Relaxed structures from a DFT study of the asymmetric 40.5° grain boundary (5 -14 3)/(-5 -13 6) (Σ23) in fluorite CoSi2

They can include metastable forms and reference structures, such as a clean host or a free molecule. Learned potentials proposed many of the starting structures, and made any amorphous part.

A form of the boundary (180 Co and 360 Si atoms), relaxed in r2SCAN:
540
Lattice="14.5572 0 -0.0132 -4.8524 14.7181 0.0103 0.7655 -0.4038 31.9874" pbc="T T T"
Si 9.686 3.695 0.014
Si 1.463 5.289 0.166
Co 3.878 8.942 0.208
Si 6.285 12.641 0.191
Si -1.91 14.239 0.317
Si 7.759 6.88 0.361
Co 10.19 10.548 0.352
Si 9.202 1.134 0.522
Si -0.476 8.47 0.517
Co 1.956 12.137 0.534
Si 0.976 2.726 0.682
Si 5.817 10.065 0.741
Co 8.234 13.762 0.701
Co 4.88 0.635 0.865
Si 7.265 4.33 0.88
Si -2.42 11.664 0.869
Si -0.964 5.931 1.048
Co 11.145 2.263 1.053
Si 3.879 13.269 1.068
Si 0.473 0.175 1.215
Co 2.933 3.846 1.188
Si 5.329 7.495 1.263
Si 6.801 1.775 1.414
Co 9.208 5.452 1.415
Si -2.903 9.117 1.398
Si 13.091 3.38 1.567
Co 0.99 7.046 1.575
Si 3.387 10.692 1.626
Si 4.864 4.965 1.727
Si 9.715 12.333 1.727
Co 7.28 8.616 1.776
Si 11.16 6.565 1.931
Co -0.941 10.236 1.913
Si 1.468 13.902 1.946
Si 12.599 0.812 2.085
Co 5.33 11.838 2.141
Si 2.932 8.143 2.152
Co -2.89 13.462 2.224
Si 4.385 2.405 2.256
Si 9.219 9.742 2.266
Co 8.263 0.318 2.464
Si 10.678 4.024 2.454
Si 1.004 11.34 2.477
Co -0.015 1.948 2.615
Si 2.44 5.596 2.607
Si 7.268 12.977 2.63
Co 6.303 3.549 2.84
Si -0.932 14.546 2.796
Si 8.725 7.18 2.864
Si 10.184 1.472 2.975
Co 12.628 5.134 2.989
Si 0.505 8.796 2.983
Si 1.949 3.038 3.103
Co 4.393 6.661 3.23
Si 6.793 10.379 3.17
Si 8.263 4.65 3.349
Co 10.68 8.317 3.338
Si -1.417 12.035 3.255
Si 0.005 6.274 3.507
Si 1.476 0.5 3.61
Co 2.431 9.894 3.619
Si 4.842 13.588 3.558
Si 6.344 7.804 3.715
Co 8.743 11.525 3.652
Si 7.804 2.113 3.833
Si -1.924 9.448 3.817
Co 0.517 13.086 3.913
Co 11.623 0.044 4.035
Si -0.505 3.684 4.042
Si 4.369 11.025 4.037
Si -3.869 12.667 4.133
Co 3.402 1.605 4.171
Si 5.806 5.226 4.315
Co 9.747 3.241 4.402
Si 12.166 6.909 4.383
Si 2.467 14.197 4.383
Si 13.554 1.167 4.491
Co 1.445 4.777 4.509
Si 3.86 8.407 4.586
Si 5.326 2.721 4.744
Si 10.198 10.089 4.656
Co 7.766 6.338 4.843
Si 11.659 4.365 4.913
Co -0.471 8.053 4.928
Si 1.913 11.645 5.009
Si 8.271 13.325 4.982
Si 3.391 5.828 5.118
Co 5.834 9.549 5.12
Si 4.828 0.155 5.233
Co -2.353 11.271 5.156
Si 9.708 7.546 5.272
Si 11.15 1.772 5.471
Co -4.351 14.437 5.515
Si 2.857 3.31 5.57
Si 1.469 9.124 5.56
Si 7.79 10.747 5.564
Co 3.86 12.751 5.556
Co 6.797 1.264 5.683
Si 9.32 4.962 5.869
Si 0.953 6.544 5.892
Si -0.427 12.356 5.877
Si 5.809 13.964 5.959
Si 2.48 0.858 6.108
Co 13.096 2.909 6.098
Si 8.767 2.329 6.249
Si 7.354 8.119 6.244
Si -0.866 9.847 6.254
Si 5.444 11.383 6.345
Co 4.72 4.272 6.434
Co 11.271 6.175 6.372
Si 0.588 4.061 6.48
Co 2.836 7.546 6.589
Si -2.857 13.073 6.582
Si 6.786 5.458 6.706
Co 9.238 9.36 6.717
Si 0.106 1.523 6.752
Si 4.863 8.627 6.885
Si 11.251 10.428 6.882
Si 3.375 14.591 6.889
Si -1.284 7.356 6.97
Co 7.416 12.678 7.007
Si 6.415 2.976 7.178
Si 12.799 4.824 7.166
Co 0.992 10.899 7.216
Co -0.959 14.171 7.267
Co 10.159 0.937 7.369
Si 3.048 11.802 7.387
Si 4.444 6.19 7.467
Si 5.869 0.559 7.554
Co 1.923 2.589 7.621
Si 10.96 8.061 7.577
Si 9.212 14.005 7.551
Si 9.189 11.478 7.719
Co 8.417 4.001 7.75
Co 0.19 5.781 7.949
Si 12.37 1.847 7.957
Si 2.689 9.337 8.034
Co 6.277 7.213 8.192
Si 10.227 5.609 8.335
Co -1.783 9.447 8.365
Si 6.329 11.377 8.448
Si 0.719 12.991 8.368
Si 4.012 3.095 8.535
Co 2.89 5.041 8.647
Co -0.548 3.32 8.724
Si 6.898 14.058 8.777
Si 7.817 5.747 8.904
Si 1.874 7.113 8.932
Co 9.202 7.69 8.902
Si -2.592 11.551 8.903
Co -3.482 13.689 8.909
Si 3.087 0.745 9.033
Si 0.675 1.303 9.064
Si 8.554 9.845 9.142
Si 5.103 8.871 9.206
Co 7.216 -0.094 9.277
Si -0.211 10.962 9.412
Co 10.857 1.369 9.524
Si 6.354 2.089 9.517
Si 9.817 3.424 9.465
Si -1.491 5.285 9.526
Si 3.448 12.693 9.479
Co -1.152 13.152 9.666
Si 10.92 9.322 9.829
Si 0.985 4.704 9.973
Si 4.204 6.488 9.96
Co 10.007 11.496 9.968
Si 7.354 7.982 10.123
Co 3.156 8.558 10.198
Co 6.588 10.12 10.24
Si 9.138 13.608 10.161
Si 12.177 3.036 10.327
Co -0.081 6.846 10.253
Si 8.672 1.431 10.448
Co 7.731 3.716 10.436
Co 11.119 5.09 10.482
Si 5.638 12.189 10.499
Co 4.34 2.033 10.593
Si -1.134 8.86 10.576
Si 2.269 10.547 10.59
Si 5.261 -0.117 10.663
Si 3.344 4.133 10.824
Si 10.093 7.149 10.878
Co 0.909 0.388 11.043
Si 6.7 5.67 11.053
Si -3.044 12.96 11.066
Co 7.137 13.694 11.145
Si -0.042 2.502 11.163
Si 8.113 11.498 11.247
Si 1.266 8.284 11.451
Si 4.652 9.911 11.453
Si 12.523 6.637 11.591
Co 0.299 10.378 11.582
Co 3.687 11.974 11.575
Si 2.755 14.074 11.585
Si 11.075 0.959 11.652
Si 5.736 3.46 11.798
Si 9.16 5.021 11.767
Si -0.645 12.448 11.787
Co 11.506 8.666 11.856
Si 2.411 1.892 11.993
Co 4.718 5.574 11.976
Co 1.4 3.986 12.088
Co 8.084 7.125 12.062
Si 10.549 10.772 12.09
Si 13.557 0.276 12.332
Si 3.724 7.66 12.299
Si 7.141 9.245 12.317
Si 0.39 6.05 12.373
Co 12.627 2.367 12.462
Co 9.071 0.789 12.646
Si 11.573 4.407 12.643
Si 5.206 13.435 12.598
Si 8.138 2.87 12.684
Si 4.736 1.27 12.849
Si 1.745 11.803 12.759
Co 0.826 13.9 12.803
Si -1.601 10.151 12.871
Si 9.558 8.582 13.088
Co -2.541 12.233 13.106
Si 6.12 6.998 13.238
Si -3.49 14.35 13.195
Si 2.799 5.414 13.265
Co 8.595 10.696 13.299
Si 7.63 12.8 13.387
Si -0.5 3.835 13.459
Co 1.796 7.484 13.511
Co 5.176 9.059 13.456
Si 10.61 2.209 13.719
Co -1.529 5.867 13.662
Si 0.82 9.57 13.726
Si 4.221 11.162 13.665
Co 9.616 4.253 13.84
Si 7.143 0.597 13.879
Co 6.204 2.701 13.921
Si 12.019 7.932 13.949
Co 2.825 1.118 14.144
Si 5.22 4.77 14.134
Si 8.644 6.326 14.118
Si -1.088 13.729 14.067
Si 1.857 3.19 14.266
Si 10.076 12.104 14.328
Co 9.122 14.185 14.43
Si 6.65 10.511 14.527
Si 13.023 1.557 14.582
Si 3.221 8.925 14.63
Si -0.126 7.33 14.742
Co 5.708 12.605 14.65
Si 9.577 -0.022 14.782
Co 2.268 11.009 14.842
Si 11.069 5.708 14.901
Si 1.31 13.103 14.95
Si 7.658 4.104 15.044
Co -1.1 9.397 14.981
Si 4.279 2.532 15.207
Co 10.074 7.778 15.158
Si -2.094 11.459 15.201
Co 6.676 6.18 15.271
Si 0.89 0.934 15.425
Co 3.294 4.623 15.36
Si 9.08 9.853 15.382
Co -0.065 3.028 15.547
Si 5.717 8.271 15.537
Si 2.317 6.702 15.615
Si 7.187 14.018 15.705
Co 11.077 1.386 15.801
Si -1.068 5.09 15.78
Si 3.762 12.427 15.906
Co 7.647 -0.195 15.994
Si 10.107 3.479 15.956
Si 0.335 10.848 16.032
Si 6.68 1.9 16.082
Si 11.509 9.237 16.208
Co -0.636 12.941 16.187
Si 3.254 0.309 16.283
Si 8.124 7.625 16.374
Co 10.506 11.299 16.442
Si 4.724 6.056 16.451
Si 1.361 4.474 16.607
Co 7.147 9.704 16.628
Si 9.551 13.393 16.563
Co 3.766 8.147 16.717
Si 12.535 2.868 16.787
Co 0.367 6.549 16.831
Si 6.162 11.795 16.781
Si 2.783 10.223 16.944
Si 9.131 1.224 17.039
Co 11.542 4.93 17.008
Co 8.173 3.318 17.146
Si -0.628 8.619 17.087
Si 10.567 6.997 17.246
Si 0.864 14.349 17.206
Co 4.733 1.722 17.338
Si 7.22 5.402 17.358
Si -2.582 12.77 17.406
Si 3.791 3.816 17.461
Co 1.32 0.142 17.558
Si 0.365 2.223 17.66
Si 8.584 11.137 17.722
Co 7.616 13.209 17.844
Si 11.529 0.598 17.921
Si 1.797 8.001 17.871
Si 5.221 9.557 17.854
Si -1.577 6.395 18.04
Co 0.825 10.074 18.148
Co 4.238 11.626 18.068
Si 3.298 13.73 18.109
Si 6.22 3.165 18.324
Si 9.621 4.757 18.262
Co 11.97 8.46 18.326
Si -0.168 12.118 18.27
Co 5.265 5.268 18.533
Co 8.645 6.843 18.477
Si 10.941 10.492 18.529
Si 2.811 1.527 18.601
Co 1.846 3.631 18.689
Si 7.643 8.913 18.723
Si 13.931 -0.023 18.793
Si 4.321 7.329 18.75
Co 12.982 2.094 18.882
Si 0.883 5.745 18.9
Si 12.042 4.176 19.117
Si 5.705 13.057 19.14
Co 9.615 0.427 19.185
Si 8.696 2.524 19.229
Si -1.132 9.92 19.345
Si 2.303 11.457 19.304
Co 1.37 13.538 19.343
Si 5.235 0.893 19.39
Co -2.185 11.96 19.526
Si 10.051 8.277 19.616
Si 3.3 5.082 19.671
Si 6.717 6.667 19.689
Si -3.116 14.051 19.656
Si -0.107 3.555 19.898
Co 2.357 7.202 19.926
Co 9.042 10.341 19.901
Co 5.723 8.753 20.012
Si 8.03 12.435 19.995
Co -1.065 5.662 20.132
Si 11.086 1.879 20.201
Si 1.281 9.306 20.221
Si 4.706 10.868 20.191
Si -0.634 13.368 20.337
Si 7.686 0.253 20.403
Co 6.754 2.353 20.413
Co 10.142 3.949 20.407
Si -2.082 7.69 20.397
Si 5.789 4.417 20.535
Si 9.175 6.043 20.538
Si 2.328 2.829 20.741
Co 3.304 0.634 20.843
Si 10.483 11.825 20.825
Si 13.485 1.367 20.922
Si 3.741 8.657 20.935
Co 9.532 13.939 20.945
Si 0.348 7.178 21.11
Si 7.097 10.194 21.164
Si 5.18 14.444 21.325
Si 8.172 3.78 21.398
Si 11.575 5.467 21.412
Co 6.101 12.294 21.395
Si 4.803 2.138 21.489
Co -0.677 9.237 21.506
Si 1.769 12.896 21.54
Co 2.71 10.611 21.552
Co 3.853 4.207 21.748
Co 10.522 7.481 21.735
Si -1.736 11.291 21.661
Si 1.303 0.719 21.828
Co 7.285 5.769 21.79
Si 3.087 6.345 21.866
Co 0.434 2.831 22.02
Si 6.237 7.839 22.028
Si 9.456 9.623 22.015
Si -0.479 5.005 22.159
Co 11.594 1.176 22.323
Si 6.993 1.634 22.51
Si 11.932 9.042 22.462
Si 0.625 10.903 22.523
Si 4.087 12.239 22.472
Co -0.416 12.958 22.465
Si 10.653 3.365 22.576
Co 3.226 14.421 22.711
Si 1.887 4.482 22.847
Si 5.338 5.456 22.783
Si 9.766 13.024 22.924
Si 7.354 13.582 22.955
Co 13.923 0.638 23.079
Si 13.033 2.776 23.085
Co 1.239 6.637 23.086
Si 8.567 7.214 23.056
Si 2.625 8.58 23.084
Si 3.544 0.269 23.211
Co 7.551 9.286 23.342
Co 10.989 11.008 23.264
Si 4.112 2.95 23.54
Si 6.43 11.232 23.453
Si 9.722 1.336 23.62
Co 12.224 4.88 23.623
Si 0.214 8.718 23.653
Co 4.164 7.114 23.796
Si 7.753 4.99 23.954
Co 10.252 8.546 24.04
Si -1.929 12.48 24.032
Co 2.025 10.327 24.238
Si 1.252 2.849 24.269
Si 1.229 0.322 24.437
Si -0.518 6.267 24.411
Co 8.518 11.738 24.368
Si 4.572 13.768 24.435
Si 5.998 8.137 24.522
Si 7.393 2.525 24.601
Co 0.282 13.39 24.619
Co 11.401 0.156 24.721
Co 9.449 3.428 24.773
Si -2.358 9.503 24.823
Si 4.026 11.351 24.81
Co 3.025 1.649 24.981
Si 11.725 6.971 25.018
Si 7.066 -0.264 25.099
Si 13.747 3.899 25.093
Si 5.578 5.701 25.103
Si 10.335 12.804 25.236
Co 1.204 4.967 25.271
Si 3.655 8.869 25.282
Si 13.298 1.254 25.406
Co 7.605 6.781 25.399
Si 9.853 10.266 25.508
Si 4.998 2.944 25.643
Co -0.83 8.152 25.617
Co 5.722 10.055 25.555
Si 11.307 4.48 25.734
Si 3.087 6.208 25.744
Si 1.674 11.998 25.74
Co -2.655 11.418 25.89
Si 7.961 13.469 25.88
Si 4.632 0.363 26.029
Si 10.868 1.971 26.111
Si 9.489 7.783 26.096
Si 1.121 9.365 26.119
Co 3.644 13.063 26.305
Co 6.581 1.576 26.432
Si 2.651 3.58 26.424
Si 8.972 5.203 26.428
Si 7.584 11.017 26.418
Co 14.792 -0.109 26.473
Si -0.709 12.555 26.518
Si 0.734 6.782 26.716
Co 12.794 3.056 26.832
Si 5.613 14.172 26.755
Co 4.607 4.779 26.868
Si 7.05 8.499 26.871
Si 2.17 1.002 27.007
Si 8.528 2.682 26.98
Co 10.912 6.274 27.06
Co 2.675 7.989 27.145
Si -1.218 9.962 27.075
Si 5.115 11.607 27.245
Si 0.243 4.238 27.332
Si 6.582 5.92 27.402
Co 8.996 9.55 27.48
Si -3.113 13.16 27.498
Si 7.974 0.13 27.606
Si -1.725 7.418 27.605
Co 0.695 11.086 27.586
Si 4.635 9.102 27.673
Co 7.039 12.722 27.817
Si 14.31 1.66 27.856
Si 10.946 10.643 27.946
Si 6.072 3.303 27.951
Co -1.182 14.283 27.953
Co 9.925 1.241 28.075
Si 12.366 4.88 28.171
Si 2.637 12.214 28.156
Co 1.698 2.803 28.336
Si 4.097 6.523 28.273
Si 5.599 0.74 28.431
Co 8.01 4.433 28.37
Si 8.966 13.827 28.378
Si 10.436 8.054 28.481
Si 2.178 9.677 28.64
Si 11.858 2.292 28.733
Co -0.238 6.011 28.651
Si 3.649 3.948 28.818
Co 6.049 7.666 28.758
Si 8.492 11.289 28.886
Si 9.937 5.531 29.005
Co -2.187 9.194 28.999
Si 0.258 12.855 29.013
Si 1.716 7.148 29.124
Co 4.138 10.778 29.149
Si 11.373 -0.218 29.192
Si 3.174 1.35 29.358
Si 8.001 8.731 29.381
Co 10.456 12.379 29.373
Si 9.437 2.987 29.511
Si -0.237 10.303 29.535
Co 2.179 14.009 29.524
Si 1.222 4.585 29.722
Si 6.056 11.923 29.732
Co 13.332 0.865 29.764
Co 5.111 2.489 29.847
Si 7.509 6.185 29.836
Si -2.158 13.515 29.903
Si 8.973 0.425 30.043
Co 11.382 4.092 30.075
Si -0.719 7.762 30.058
Co 3.161 5.711 30.212
Si 0.726 1.995 30.261
Si 5.577 9.362 30.261
Si 7.054 3.635 30.363
Co 9.451 7.281 30.414
Si -2.65 10.947 30.422
Si 13.345 5.21 30.59
Co 1.233 8.876 30.574
Si 3.64 12.552 30.574
Si 5.112 6.833 30.725
Co 7.508 10.481 30.8
Si 9.968 14.152 30.773
Si 6.562 1.058 30.92
Si 11.405 8.396 30.94
Co -0.704 12.064 30.936
Si 12.861 2.664 31.119
Si 3.177 9.997 31.108
Co 5.561 13.693 31.123
Si 4.624 4.262 31.248
Co 2.207 0.565 31.288
Si 9.466 11.601 31.306
Co 8.486 2.19 31.454
Si 10.917 5.857 31.471
Si 1.239 13.193 31.466
Co 0.251 3.779 31.637
Si 2.682 7.448 31.627
Si 12.351 0.088 31.672
Si 4.156 1.686 31.797
Co 6.563 5.385 31.78
Si 8.978 9.038 31.822
Co -1.661 6.955 31.987
Si 0.756 10.632 31.974
